Relaxed point defects in W8Cr (I4/mmm)

Each is one defect in a periodic cell, named by the atoms that it adds and removes. Nearby atoms may have rearranged, and its site needn't be the most stable one. Unless it was free, the lattice is the bulk crystal's, which may come from another functional.

Ta in place of one W atom (Cr6TaW47), relaxed in PBEsol:
54
Lattice="0 -9.37 0 9.37 0 0 0 0 9.3857" pbc="T T T"
W 3.109 -9.366 0.002
W 0.006 -6.263 0.002
Ta 3.166 -6.206 0.001
W 6.231 -6.221 0.002
W 0 -3.1 0.002
W 3.151 -3.141 0.002
W 6.222 -3.15 0.002
Cr 0.001 -0.001 0.002
W 6.272 -0.002 0.002
W 1.528 -7.844 1.574
W 4.699 -7.799 1.576
W 7.842 -7.835 1.566
W 1.573 -4.673 1.576
Cr 4.7 -4.672 1.581
W 7.794 -4.682 1.566
W 4.69 -1.578 1.566
W 1.537 -1.531 1.566
W 7.841 -1.531 1.565
Cr 0.006 -9.366 3.129
W 6.27 -9.367 3.13
W 0.002 -6.263 3.132
W 3.155 -6.217 3.133
W 6.224 -6.215 3.132
W 0.005 -3.103 3.13
W 3.157 -3.148 3.132
W 6.223 -3.149 3.13
W 3.109 0 3.132
W 1.539 -7.833 4.695
W 4.69 -7.787 4.695
W 7.842 -7.835 4.694
W 1.585 -4.682 4.695
Cr 4.69 -4.682 4.694
W 7.794 -4.685 4.695
W 4.688 -1.578 4.695
W 1.537 -1.53 4.695
W 7.839 -1.533 4.694
Cr 0.006 -9.366 6.261
W 6.27 -9.367 6.259
W 0.002 -6.263 6.257
W 3.155 -6.217 6.256
W 6.224 -6.215 6.257
W 0.005 -3.103 6.259
W 3.157 -3.148 6.257
W 6.223 -3.149 6.26
W 3.109 0 6.257
W 1.528 -7.844 7.815
W 4.699 -7.799 7.813
W 7.842 -7.835 7.823
W 1.573 -4.673 7.813
Cr 4.7 -4.672 7.808
W 7.794 -4.682 7.823
W 4.69 -1.578 7.823
W 1.537 -1.531 7.823
W 7.841 -1.531 7.824

Ta in place of one Cr atom (Cr5TaW48), relaxed in PBEsol:
54
Lattice="0 -9.37 0 9.37 0 0 0 0 9.3857" pbc="T T T"
Ta 0.005 -9.367 0.002
W 3.125 -9.368 0.001
W 6.254 -9.368 0.001
W 0.004 -6.247 0.001
W 3.163 -6.209 0.002
W 6.216 -6.209 0.002
W 3.163 -3.156 0.002
W 6.215 -3.157 0.002
W 0.004 -3.118 0.001
W 1.567 -7.805 1.591
W 4.689 -7.785 1.568
W 7.812 -7.805 1.591
W 1.587 -4.682 1.568
Cr 4.689 -4.683 1.562
W 7.792 -4.682 1.568
W 1.567 -1.56 1.591
W 4.69 -1.58 1.568
W 7.812 -1.56 1.591
W 3.115 -9.367 3.136
W 6.263 -9.367 3.136
W 0.005 -6.257 3.136
W 3.157 -6.215 3.131
W 6.222 -6.215 3.131
W 0.005 -3.109 3.136
W 3.157 -3.15 3.131
W 6.223 -3.149 3.131
Cr 0.004 -9.367 3.152
W 1.538 -7.835 4.694
W 4.69 -7.787 4.695
W 7.843 -7.835 4.694
W 1.585 -4.682 4.695
Cr 4.69 -4.682 4.693
W 7.794 -4.682 4.695
W 4.69 -1.578 4.695
W 1.537 -1.529 4.694
W 7.843 -1.53 4.694
Cr 0.004 -9.367 6.238
W 3.115 -9.367 6.252
W 6.264 -9.367 6.253
W 0.005 -6.257 6.252
W 3.157 -6.215 6.259
W 6.222 -6.215 6.258
W 0.005 -3.108 6.253
W 3.157 -3.15 6.258
W 6.223 -3.149 6.258
W 1.567 -7.805 7.798
W 4.689 -7.784 7.822
W 7.812 -7.805 7.798
W 1.588 -4.683 7.822
Cr 4.69 -4.682 7.825
W 7.792 -4.682 7.822
W 1.567 -1.56 7.798
W 4.69 -1.58 7.822
W 7.812 -1.56 7.798
